Relaxed structures from a DFT study of MeSH adsorbed on W(110), with half a layer of O in threefold hollows (2×1)

They can include metastable forms and reference structures, such as a clean host or a free molecule. Learned potentials proposed many of the starting structures, and made any amorphous part.

A slab (CH4O8SW64), relaxed in r2SCAN+rVV10 with the first 32 atoms held:
78
Lattice="10.9511 0 0 -3.6504 10.3248 0 0 0 29" pbc="T T F"
W 0.913 1.291 5
W 3.65 1.291 5
W 6.388 1.291 5
W 9.126 1.291 5
W 0 3.872 5
W 2.738 3.872 5
W 5.476 3.872 5
W 8.213 3.872 5
W -0.913 6.453 5
W 1.825 6.453 5
W 4.563 6.453 5
W 7.301 6.453 5
W -1.825 9.034 5
W 0.913 9.034 5
W 3.65 9.034 5
W 6.388 9.034 5
W 0 0 7.235
W 2.738 0 7.235
W 5.476 0 7.235
W 8.213 0 7.235
W -0.913 2.581 7.235
W 1.825 2.581 7.235
W 4.563 2.581 7.235
W 7.301 2.581 7.235
W -1.825 5.162 7.235
W 0.913 5.162 7.235
W 3.65 5.162 7.235
W 6.388 5.162 7.235
W -2.738 7.744 7.235
W 0 7.744 7.235
W 2.738 7.744 7.235
W 5.476 7.744 7.235
W 0.897 1.294 9.488
W 3.628 1.31 9.483
W 6.368 1.309 9.511
W 9.108 1.296 9.451
W -0.001 3.873 9.498
W 2.726 3.874 9.482
W 5.476 3.888 9.498
W 8.2 3.883 9.457
W -0.922 6.462 9.496
W 1.806 6.464 9.453
W 4.555 6.465 9.491
W 7.286 6.473 9.454
W -1.832 9.044 9.496
W 0.896 9.048 9.462
W 3.637 9.044 9.5
W 6.365 9.04 9.454
W 10.848 0.083 11.639
W 3.557 5.277 11.634
W 5.384 0.081 11.677
W 7.334 2.556 11.709
W 4.491 2.651 11.743
W 9.949 2.667 11.658
W 0.925 5.145 11.713
W 6.408 5.133 11.702
W 9.037 5.249 11.653
W 0.018 7.719 11.711
W 5.487 7.715 11.713
W 2.643 7.826 11.669
W 8.114 7.823 11.661
W -0.913 10.285 11.714
W 4.578 10.294 11.713
W 1.84 2.576 11.793
O 1.294 0.813 12.884
O 6.827 0.897 12.869
O 0.372 3.514 12.885
O 6.022 3.515 12.893
O -0.485 6.076 12.859
O 5.013 6.061 12.866
O -1.401 8.635 12.857
O 4.071 8.644 12.865
S 3.218 2.741 13.835
H 2.967 1.682 14.653
H 3.651 4.918 14.684
C 3.018 4.099 15.02
H 1.97 4.391 15.04
H 3.352 3.74 15.992

A slab (CH4O8SW64), relaxed in r2SCAN+rVV10 with the first 32 atoms held:
78
Lattice="10.9511 0 0 -3.6504 10.3248 0 0 0 29" pbc="T T F"
W 0.913 1.291 5
W 3.65 1.291 5
W 6.388 1.291 5
W 9.126 1.291 5
W 0 3.872 5
W 2.738 3.872 5
W 5.476 3.872 5
W 8.213 3.872 5
W -0.913 6.453 5
W 1.825 6.453 5
W 4.563 6.453 5
W 7.301 6.453 5
W -1.825 9.034 5
W 0.913 9.034 5
W 3.65 9.034 5
W 6.388 9.034 5
W 0 0 7.235
W 2.738 0 7.235
W 5.476 0 7.235
W 8.213 0 7.235
W -0.913 2.581 7.235
W 1.825 2.581 7.235
W 4.563 2.581 7.235
W 7.301 2.581 7.235
W -1.825 5.162 7.235
W 0.913 5.162 7.235
W 3.65 5.162 7.235
W 6.388 5.162 7.235
W -2.738 7.744 7.235
W 0 7.744 7.235
W 2.738 7.744 7.235
W 5.476 7.744 7.235
W 0.904 1.3 9.497
W 3.633 1.3 9.457
W 6.38 1.304 9.497
W 9.111 1.314 9.45
W -0.01 3.881 9.495
W 2.72 3.88 9.459
W 5.461 3.882 9.503
W 8.192 3.886 9.46
W -0.924 6.46 9.493
W 1.812 6.467 9.472
W 4.544 6.473 9.508
W 7.279 6.462 9.458
W -1.832 9.042 9.495
W 0.91 9.039 9.472
W 6.372 9.047 9.456
W 3.649 9.05 9.495
W 5.38 0.083 11.653
W 10.86 0.085 11.653
W 1.843 2.55 11.715
W 7.311 2.558 11.716
W 4.463 2.658 11.668
W 9.937 2.666 11.658
W 0.914 5.122 11.704
W 6.394 5.136 11.72
W 3.547 5.237 11.663
W 9.015 5.244 11.661
W -0.023 7.71 11.699
W 5.482 7.719 11.707
W 8.099 7.829 11.658
W -0.896 10.298 11.713
W 4.579 10.301 11.689
W 2.595 7.779 11.79
O 1.332 0.902 12.857
O 6.819 0.903 12.854
O 0.418 3.472 12.854
O 5.887 3.481 12.865
O -0.486 6.055 12.855
O 4.989 6.06 12.877
O -1.402 8.643 12.862
O 4.199 8.725 12.888
S 2.14 7.257 14.236
H 3.414 7.003 14.614
H 2.737 9.533 14.799
H 0.982 9.206 14.916
C 1.979 8.831 15.141
H 2.07 8.632 16.207

A slab (CH4O8SW64), relaxed in r2SCAN+rVV10 with the first 32 atoms held:
78
Lattice="10.9511 0 0 -3.6504 10.3248 0 0 0 29" pbc="T T F"
W 0.913 1.291 5
W 3.65 1.291 5
W 6.388 1.291 5
W 9.126 1.291 5
W 0 3.872 5
W 2.738 3.872 5
W 5.476 3.872 5
W 8.213 3.872 5
W -0.913 6.453 5
W 1.825 6.453 5
W 4.563 6.453 5
W 7.301 6.453 5
W -1.825 9.034 5
W 0.913 9.034 5
W 3.65 9.034 5
W 6.388 9.034 5
W 0 0 7.235
W 2.738 0 7.235
W 5.476 0 7.235
W 8.213 0 7.235
W -0.913 2.581 7.235
W 1.825 2.581 7.235
W 4.563 2.581 7.235
W 7.301 2.581 7.235
W -1.825 5.162 7.235
W 0.913 5.162 7.235
W 3.65 5.162 7.235
W 6.388 5.162 7.235
W -2.738 7.744 7.235
W 0 7.744 7.235
W 2.738 7.744 7.235
W 5.476 7.744 7.235
W 0.902 1.299 9.495
W 3.632 1.302 9.46
W 6.375 1.301 9.501
W 9.105 1.302 9.46
W -0.007 3.879 9.499
W 2.724 3.886 9.472
W 5.454 3.892 9.51
W 8.195 3.879 9.455
W -0.916 6.46 9.495
W 1.819 6.458 9.473
W 4.562 6.469 9.497
W 7.285 6.465 9.455
W -1.835 9.043 9.498
W 0.893 9.046 9.454
W 3.643 9.049 9.494
W 6.373 9.055 9.455
W 2.643 7.849 11.635
W 5.375 0.084 11.669
W 10.849 0.082 11.661
W 1.827 2.547 11.705
W 7.308 2.552 11.717
W 4.46 2.663 11.669
W 9.928 2.655 11.659
W 0.9 5.14 11.719
W 6.407 5.137 11.707
W 9.016 5.246 11.655
W 0.015 7.721 11.714
W 5.489 7.713 11.7
W 8.123 7.827 11.656
W -0.897 10.298 11.713
W 4.572 10.297 11.718
W 3.539 5.221 11.769
O 1.336 0.899 12.858
O 6.802 0.901 12.867
O 0.41 3.458 12.861
O 5.903 3.479 12.874
O -0.51 6.069 12.856
O 5.113 6.103 12.9
O -1.403 8.65 12.858
O 4.085 8.637 12.864
S 2.578 5.354 14.105
H 3.238 6.442 14.56
H 2.904 3.159 14.919
H 4.447 4.063 14.925
C 3.385 4.106 15.16
H 3.204 4.365 16.202

A slab (CH4O8SW64), relaxed in r2SCAN+rVV10 with the first 32 atoms held:
78
Lattice="10.9511 0 0 -3.6504 10.3248 0 0 0 29" pbc="T T F"
W 0.913 1.291 5
W 3.65 1.291 5
W 6.388 1.291 5
W 9.126 1.291 5
W 0 3.872 5
W 2.738 3.872 5
W 5.476 3.872 5
W 8.213 3.872 5
W -0.913 6.453 5
W 1.825 6.453 5
W 4.563 6.453 5
W 7.301 6.453 5
W -1.825 9.034 5
W 0.913 9.034 5
W 3.65 9.034 5
W 6.388 9.034 5
W 0 0 7.235
W 2.738 0 7.235
W 5.476 0 7.235
W 8.213 0 7.235
W -0.913 2.581 7.235
W 1.825 2.581 7.235
W 4.563 2.581 7.235
W 7.301 2.581 7.235
W -1.825 5.162 7.235
W 0.913 5.162 7.235
W 3.65 5.162 7.235
W 6.388 5.162 7.235
W -2.738 7.744 7.235
W 0 7.744 7.235
W 2.738 7.744 7.235
W 5.476 7.744 7.235
W 9.109 1.299 9.441
W 8.198 3.882 9.448
W 0.896 1.289 9.482
W 3.627 1.3 9.476
W 6.371 1.304 9.503
W 0.002 3.875 9.49
W 2.732 3.879 9.491
W 5.458 3.892 9.516
W -0.925 6.466 9.487
W 1.818 6.462 9.47
W 4.558 6.466 9.505
W 7.283 6.469 9.452
W -1.836 9.043 9.496
W 0.897 9.048 9.461
W 3.644 9.046 9.497
W 6.369 9.048 9.45
W 10.852 0.1 11.644
W 9.942 2.663 11.641
W 9.01 5.257 11.642
W 5.382 0.085 11.679
W 4.499 2.635 11.729
W 7.331 2.554 11.696
W 0.856 5.14 11.683
W 6.401 5.139 11.701
W 0.001 7.732 11.707
W 5.491 7.72 11.703
W 2.628 7.831 11.678
W 8.116 7.83 11.66
W -0.904 10.305 11.721
W 4.574 10.293 11.705
W 1.819 2.563 11.764
W 3.528 5.256 11.769
O 1.319 0.853 12.884
O 6.814 0.901 12.862
O 0.341 3.499 12.859
O 6.024 3.49 12.887
O -0.5 6.084 12.852
O 5.109 6.114 12.895
H 2.511 6.297 12.898
O -1.418 8.649 12.855
O 4.098 8.668 12.862
S 3.232 3.494 13.584
H 5.048 3.122 15.102
H 3.789 1.848 15.229
C 3.981 2.917 15.156
H 3.504 3.459 15.968

A slab (CH4O8SW64), relaxed in r2SCAN+rVV10 with the first 32 atoms held:
78
Lattice="10.9511 0 0 -3.6504 10.3248 0 0 0 29" pbc="T T F"
W 0.913 1.291 5
W 3.65 1.291 5
W 6.388 1.291 5
W 9.126 1.291 5
W 0 3.872 5
W 2.738 3.872 5
W 5.476 3.872 5
W 8.213 3.872 5
W -0.913 6.453 5
W 1.825 6.453 5
W 4.563 6.453 5
W 7.301 6.453 5
W -1.825 9.034 5
W 0.913 9.034 5
W 3.65 9.034 5
W 6.388 9.034 5
W 0 0 7.235
W 2.738 0 7.235
W 5.476 0 7.235
W 8.213 0 7.235
W -0.913 2.581 7.235
W 1.825 2.581 7.235
W 4.563 2.581 7.235
W 7.301 2.581 7.235
W -1.825 5.162 7.235
W 0.913 5.162 7.235
W 3.65 5.162 7.235
W 6.388 5.162 7.235
W -2.738 7.744 7.235
W 0 7.744 7.235
W 2.738 7.744 7.235
W 5.476 7.744 7.235
W 9.109 1.299 9.441
W 8.198 3.882 9.448
W 0.896 1.289 9.482
W 3.627 1.3 9.476
W 6.371 1.304 9.503
W 0.002 3.875 9.491
W 2.732 3.879 9.491
W 5.459 3.892 9.516
W -0.925 6.466 9.487
W 1.818 6.462 9.47
W 4.558 6.466 9.506
W 7.283 6.469 9.452
W -1.836 9.043 9.496
W 0.897 9.048 9.461
W 3.644 9.046 9.497
W 6.369 9.048 9.45
W 10.852 0.1 11.644
W 9.942 2.663 11.641
W 9.01 5.257 11.642
W 5.382 0.085 11.679
W 4.499 2.635 11.728
W 7.331 2.554 11.696
W 0.856 5.14 11.684
W 6.401 5.139 11.701
W 0.001 7.732 11.706
W 5.491 7.72 11.703
W 2.628 7.831 11.677
W 8.116 7.829 11.66
W -0.904 10.305 11.721
W 4.574 10.293 11.705
W 1.819 2.564 11.764
W 3.528 5.255 11.768
O 1.319 0.852 12.884
O 6.814 0.901 12.862
O 0.341 3.499 12.859
O 6.024 3.49 12.887
O -0.5 6.084 12.852
O 5.107 6.114 12.894
H 2.506 6.294 12.895
O -1.418 8.649 12.855
O 4.098 8.667 12.862
S 3.231 3.488 13.586
C 3.977 2.881 15.149
H 5.044 3.088 15.101
H 3.785 1.811 15.201
H 3.498 3.406 15.972

A slab (CH4O8SW64), relaxed in rev-vdW-DF2 with the first 32 atoms held:
78
Lattice="10.9873 0 0 -3.6624 10.3589 0 0 0 29.0957" pbc="T T F"
W 0.916 1.295 5.017
W 3.662 1.295 5.017
W 6.409 1.295 5.017
W 9.156 1.295 5.017
W 0 3.885 5.017
W 2.747 3.885 5.017
W 5.494 3.885 5.017
W 8.24 3.885 5.017
W -0.916 6.474 5.017
W 1.831 6.474 5.017
W 4.578 6.474 5.017
W 7.325 6.474 5.017
W -1.831 9.064 5.017
W 0.916 9.064 5.017
W 3.662 9.064 5.017
W 6.409 9.064 5.017
W 0 0 7.259
W 2.747 0 7.259
W 5.494 0 7.259
W 8.24 0 7.259
W -0.916 2.59 7.259
W 1.831 2.59 7.259
W 4.578 2.59 7.259
W 7.325 2.59 7.259
W -1.831 5.179 7.259
W 0.916 5.179 7.259
W 3.662 5.179 7.259
W 6.409 5.179 7.259
W -2.747 7.77 7.259
W 0 7.77 7.259
W 2.747 7.77 7.259
W 5.494 7.77 7.259
W 0.9 1.299 9.518
W 3.638 1.315 9.51
W 6.388 1.314 9.541
W 9.137 1.302 9.48
W -0.001 3.885 9.528
W 2.733 3.888 9.511
W 5.494 3.9 9.526
W 8.226 3.897 9.485
W -0.925 6.483 9.525
W 1.812 6.487 9.483
W 4.57 6.487 9.519
W 7.309 6.496 9.482
W -1.839 9.074 9.525
W 0.898 9.079 9.491
W 3.648 9.074 9.529
W 6.385 9.072 9.482
W 5.396 0.086 11.714
W 10.878 0.087 11.677
W 7.354 2.567 11.742
W 9.976 2.682 11.694
W 0.924 5.165 11.747
W 6.423 5.154 11.734
W 3.567 5.301 11.671
W 9.062 5.273 11.689
W 0.012 7.748 11.743
W 5.499 7.744 11.743
W 2.646 7.859 11.707
W 8.136 7.855 11.698
W -0.923 10.324 11.746
W 4.587 10.332 11.744
W 1.838 2.588 11.828
W 4.505 2.667 11.771
O 1.294 0.823 12.928
O 6.851 0.903 12.912
O 0.372 3.527 12.932
O 6.041 3.53 12.935
O -0.484 6.099 12.904
O 5.032 6.085 12.912
O -1.403 8.668 12.902
O 4.088 8.676 12.91
S 3.227 2.744 13.878
H 2.964 1.67 14.695
H 3.641 4.938 14.74
C 3.026 4.098 15.087
H 1.965 4.372 15.131
H 3.391 3.734 16.055

A slab (CH4O8SW64), relaxed in vdW-DF2 with the first 32 atoms held:
78
Lattice="11.2424 0 0 -3.7475 10.5994 0 0 0 29.7714" pbc="T T F"
W 0.937 1.325 5.133
W 3.747 1.325 5.133
W 6.558 1.325 5.133
W 9.369 1.325 5.133
W 0 3.975 5.133
W 2.811 3.975 5.133
W 5.622 3.975 5.133
W 8.431 3.975 5.133
W -0.937 6.625 5.133
W 1.873 6.625 5.133
W 4.684 6.625 5.133
W 7.495 6.625 5.133
W -1.874 9.274 5.133
W 0.937 9.274 5.133
W 3.747 9.274 5.133
W 6.558 9.274 5.133
W 0 0 7.428
W 2.811 0 7.428
W 5.622 0 7.428
W 8.431 0 7.428
W -0.937 2.65 7.428
W 1.873 2.65 7.428
W 4.684 2.65 7.428
W 7.495 2.65 7.428
W -1.874 5.299 7.428
W 0.937 5.299 7.428
W 3.747 5.299 7.428
W 6.558 5.299 7.428
W -2.811 7.95 7.428
W 0 7.95 7.428
W 2.811 7.95 7.428
W 5.622 7.95 7.428
W 0.928 1.332 9.749
W 3.735 1.342 9.722
W 9.347 1.337 9.71
W -0.006 3.984 9.748
W 2.807 3.982 9.718
W 8.413 3.99 9.708
W 1.855 6.637 9.706
W 4.679 6.639 9.749
W 7.478 6.649 9.701
W -1.882 9.284 9.748
W 0.917 9.285 9.709
W 6.536 9.291 9.712
W 6.539 1.346 9.763
W 5.618 3.987 9.758
W -0.945 6.634 9.751
W 3.735 9.285 9.755
W 5.497 0.078 11.973
W 11.115 0.086 11.976
W 1.863 2.611 11.997
W 7.516 2.619 12.019
W 10.172 2.742 11.97
W 0.968 5.268 12.02
W 6.588 5.272 12.008
W 3.637 5.393 11.955
W 9.261 5.395 11.965
W 0.029 7.914 12.024
W 5.645 7.92 12.027
W 2.694 8.037 11.978
W 8.312 8.042 11.97
W -0.924 10.555 12.012
W 4.704 10.568 12.028
W 4.522 2.695 12.096
O 1.381 0.912 13.19
O 6.996 0.915 13.189
O 0.446 3.564 13.184
O 6.179 3.641 13.215
O -0.495 6.217 13.182
O 5.128 6.218 13.181
O -1.437 8.861 13.18
O 4.177 8.866 13.188
S 4.158 2.34 14.796
H 2.921 1.813 14.947
H 2.9 4.412 15.192
H 4.664 4.612 15.381
C 3.809 3.979 15.603
H 3.717 3.82 16.675

A slab (CH4O8SW64), relaxed in RPBE with the first 32 atoms held:
78
Lattice="11.0749 0 0 -3.6916 10.4415 0 0 0 29.3277" pbc="T T F"
W 0.923 1.306 5.057
W 3.691 1.306 5.057
W 6.46 1.306 5.057
W 9.229 1.306 5.057
W 0 3.916 5.057
W 2.769 3.916 5.057
W 5.538 3.916 5.057
W 8.306 3.916 5.057
W -0.923 6.526 5.057
W 1.846 6.526 5.057
W 4.615 6.526 5.057
W 7.383 6.526 5.057
W -1.846 9.136 5.057
W 0.923 9.136 5.057
W 3.691 9.136 5.057
W 6.46 9.136 5.057
W 0 0 7.317
W 2.769 0 7.317
W 5.538 0 7.317
W 8.306 0 7.317
W -0.923 2.61 7.317
W 1.846 2.61 7.317
W 4.615 2.61 7.317
W 7.384 2.61 7.317
W -1.846 5.22 7.317
W 0.923 5.22 7.317
W 3.691 5.22 7.317
W 6.46 5.22 7.317
W -2.769 7.831 7.317
W 0 7.831 7.317
W 2.769 7.831 7.317
W 5.538 7.831 7.317
W 0.909 1.311 9.598
W 3.667 1.327 9.591
W 6.438 1.325 9.618
W 9.21 1.311 9.556
W 0 3.916 9.605
W 2.756 3.917 9.593
W 5.538 3.932 9.604
W 8.291 3.928 9.562
W -0.932 6.535 9.601
W 1.827 6.537 9.561
W 4.606 6.539 9.596
W 7.368 6.548 9.558
W -1.853 9.147 9.601
W 3.677 9.146 9.605
W 6.436 9.144 9.557
W 0.905 9.151 9.568
W 5.442 0.087 11.801
W 10.967 0.085 11.765
W 7.414 2.585 11.834
W 10.057 2.702 11.781
W 0.934 5.201 11.842
W 6.477 5.193 11.826
W 3.6 5.342 11.763
W 9.138 5.315 11.776
W 0.014 7.805 11.836
W 5.544 7.803 11.835
W 2.671 7.92 11.795
W 8.204 7.916 11.784
W -0.931 10.4 11.839
W 4.624 10.41 11.836
W 1.859 2.603 11.939
W 4.54 2.69 11.874
O 1.3 0.811 13.033
O 6.912 0.901 13.017
O 0.37 3.543 13.034
O 6.109 3.557 13.042
O -0.481 6.139 13.007
O 5.082 6.131 13.014
O -1.408 8.727 13.006
O 4.125 8.737 13.014
S 3.279 2.722 14.018
H 3.102 1.613 14.802
H 3.477 4.942 14.924
C 3.164 3.985 15.352
H 2.127 4.03 15.702
H 3.851 3.686 16.152

A slab (CH4O8SW64), relaxed in rev-vdW-DF2 with the first 32 atoms held:
78
Lattice="10.9873 0 0 -3.6624 10.3589 0 0 0 29.0957" pbc="T T F"
W 0.916 1.295 5.017
W 3.662 1.295 5.017
W 6.409 1.295 5.017
W 9.156 1.295 5.017
W 0 3.885 5.017
W 2.747 3.885 5.017
W 5.494 3.885 5.017
W 8.24 3.885 5.017
W -0.916 6.474 5.017
W 1.831 6.474 5.017
W 4.578 6.474 5.017
W 7.325 6.474 5.017
W -1.831 9.064 5.017
W 0.916 9.064 5.017
W 3.662 9.064 5.017
W 6.409 9.064 5.017
W 0 0 7.259
W 2.747 0 7.259
W 5.494 0 7.259
W 8.24 0 7.259
W -0.916 2.59 7.259
W 1.831 2.59 7.259
W 4.578 2.59 7.259
W 7.325 2.59 7.259
W -1.831 5.179 7.259
W 0.916 5.179 7.259
W 3.662 5.179 7.259
W 6.409 5.179 7.259
W -2.747 7.77 7.259
W 0 7.77 7.259
W 2.747 7.77 7.259
W 5.494 7.77 7.259
W 0.899 1.294 9.511
W 3.637 1.305 9.504
W 6.389 1.309 9.533
W 9.138 1.306 9.47
W 0.001 3.887 9.519
W 2.741 3.893 9.519
W 5.474 3.906 9.544
W 8.224 3.896 9.476
W -0.928 6.487 9.517
W 1.824 6.486 9.499
W 4.572 6.488 9.533
W 7.306 6.493 9.482
W -1.843 9.072 9.526
W 0.899 9.08 9.49
W 3.655 9.077 9.526
W 6.389 9.081 9.478
W 5.394 0.094 11.718
W 10.883 0.106 11.681
W 7.35 2.566 11.728
W 9.969 2.679 11.677
W 0.852 5.16 11.715
W 6.414 5.159 11.733
W 9.033 5.281 11.681
W 5.501 7.749 11.734
W -0.004 7.762 11.74
W 2.631 7.863 11.715
W 8.136 7.864 11.697
W 4.584 10.331 11.735
W 1.817 2.577 11.797
W 4.514 2.645 11.759
W 3.537 5.281 11.809
W -0.914 10.344 11.754
O 1.321 0.863 12.928
O 6.843 0.907 12.907
O 0.343 3.515 12.905
O 6.044 3.504 12.931
O -0.503 6.107 12.897
O 5.125 6.139 12.941
H 2.526 6.327 12.948
O -1.421 8.682 12.899
O 4.114 8.701 12.906
S 3.239 3.516 13.618
H 5.069 3.144 15.146
C 3.991 2.959 15.211
H 3.774 1.889 15.313
H 3.523 3.539 16.015

A slab (CH4O8SW64), relaxed in vdW-DF2 with the first 32 atoms held:
78
Lattice="11.2424 0 0 -3.7475 10.5994 0 0 0 29.7714" pbc="T T F"
W 0.937 1.325 5.133
W 3.747 1.325 5.133
W 6.558 1.325 5.133
W 9.369 1.325 5.133
W 0 3.975 5.133
W 2.811 3.975 5.133
W 5.622 3.975 5.133
W 8.431 3.975 5.133
W -0.937 6.625 5.133
W 1.873 6.625 5.133
W 4.684 6.625 5.133
W 7.495 6.625 5.133
W -1.874 9.274 5.133
W 0.937 9.274 5.133
W 3.747 9.274 5.133
W 6.558 9.274 5.133
W 0 0 7.428
W 2.811 0 7.428
W 5.622 0 7.428
W 8.431 0 7.428
W -0.937 2.65 7.428
W 1.873 2.65 7.428
W 4.684 2.65 7.428
W 7.495 2.65 7.428
W -1.874 5.299 7.428
W 0.937 5.299 7.428
W 3.747 5.299 7.428
W 6.558 5.299 7.428
W -2.811 7.95 7.428
W 0 7.95 7.428
W 2.811 7.95 7.428
W 5.622 7.95 7.428
W 0.933 1.331 9.747
W 3.734 1.333 9.726
W 9.352 1.339 9.69
W 0.002 3.981 9.738
W 2.814 3.983 9.739
W 8.412 3.986 9.694
W -0.946 6.638 9.739
W 1.87 6.637 9.721
W 7.476 6.643 9.698
W -1.882 9.283 9.75
W 0.922 9.289 9.714
W 6.541 9.298 9.697
W 6.534 1.343 9.761
W 5.593 3.999 9.784
W 4.682 6.647 9.761
W 3.743 9.293 9.751
W 10.172 2.728 11.947
W 9.231 5.393 11.948
W 5.507 0.09 11.992
W 11.118 0.086 11.96
W 1.859 2.603 12.02
W 7.535 2.612 11.998
W 0.884 5.247 11.975
W 6.588 5.273 12.006
W 0.019 7.92 12.02
W 5.647 7.919 12.008
W 2.68 8.021 12.002
W 8.316 8.044 11.962
W -0.908 10.568 12.031
W 4.703 10.558 12.012
W 4.583 2.716 12.086
W 3.592 5.39 12.108
O 1.352 0.889 13.179
O 6.993 0.915 13.184
O 0.379 3.556 13.16
O 6.213 3.579 13.204
O -0.512 6.218 13.167
O 5.289 6.281 13.229
O -1.451 8.863 13.174
O 4.222 8.906 13.185
H 2.788 6.593 13.297
S 3.442 3.752 14.09
H 5.168 4.919 15.372
H 5.252 3.15 15.642
C 4.598 4.012 15.555
H 3.95 4.115 16.422

A slab (CH4O8SW64), relaxed in RPBE with the first 32 atoms held:
78
Lattice="11.0749 0 0 -3.6916 10.4415 0 0 0 29.3277" pbc="T T F"
W 0.923 1.306 5.057
W 3.691 1.306 5.057
W 6.46 1.306 5.057
W 9.229 1.306 5.057
W 0 3.916 5.057
W 2.769 3.916 5.057
W 5.538 3.916 5.057
W 8.306 3.916 5.057
W -0.923 6.526 5.057
W 1.846 6.526 5.057
W 4.615 6.526 5.057
W 7.383 6.526 5.057
W -1.846 9.136 5.057
W 0.923 9.136 5.057
W 3.691 9.136 5.057
W 6.46 9.136 5.057
W 0 0 7.317
W 2.769 0 7.317
W 5.538 0 7.317
W 8.306 0 7.317
W -0.923 2.61 7.317
W 1.846 2.61 7.317
W 4.615 2.61 7.317
W 7.384 2.61 7.317
W -1.846 5.22 7.317
W 0.923 5.22 7.317
W 3.691 5.22 7.317
W 6.46 5.22 7.317
W -2.769 7.831 7.317
W 0 7.831 7.317
W 2.769 7.831 7.317
W 5.538 7.831 7.317
W 9.211 1.315 9.545
W 0.907 1.305 9.589
W 3.666 1.316 9.585
W 6.44 1.32 9.611
W 0.002 3.918 9.595
W 2.764 3.923 9.6
W 5.518 3.937 9.625
W 8.289 3.927 9.553
W -0.935 6.539 9.593
W 1.84 6.536 9.578
W 4.61 6.54 9.61
W 7.364 6.545 9.557
W -1.857 9.146 9.602
W 3.684 9.149 9.603
W 0.907 9.152 9.568
W 6.44 9.153 9.554
W 5.442 0.091 11.806
W 10.973 0.106 11.769
W 7.412 2.583 11.82
W 10.051 2.699 11.764
W 0.856 5.197 11.807
W 6.468 5.198 11.826
W 9.108 5.323 11.765
W -0.003 7.819 11.833
W 5.548 7.807 11.826
W 2.656 7.922 11.806
W 8.205 7.926 11.782
W -0.92 10.422 11.848
W 4.623 10.409 11.828
W 1.836 2.595 11.899
W 4.553 2.665 11.866
W 3.563 5.318 11.906
O 1.334 0.858 13.032
O 6.904 0.903 13.01
O 0.343 3.531 13.008
O 6.113 3.53 13.039
O -0.501 6.146 13
O 5.184 6.188 13.047
H 2.573 6.387 13.042
O -1.427 8.741 13.003
O 4.156 8.766 13.01
S 3.276 3.55 13.723
C 3.92 3.13 15.417
H 4.993 3.342 15.428
H 3.72 2.067 15.589
H 3.375 3.755 16.134
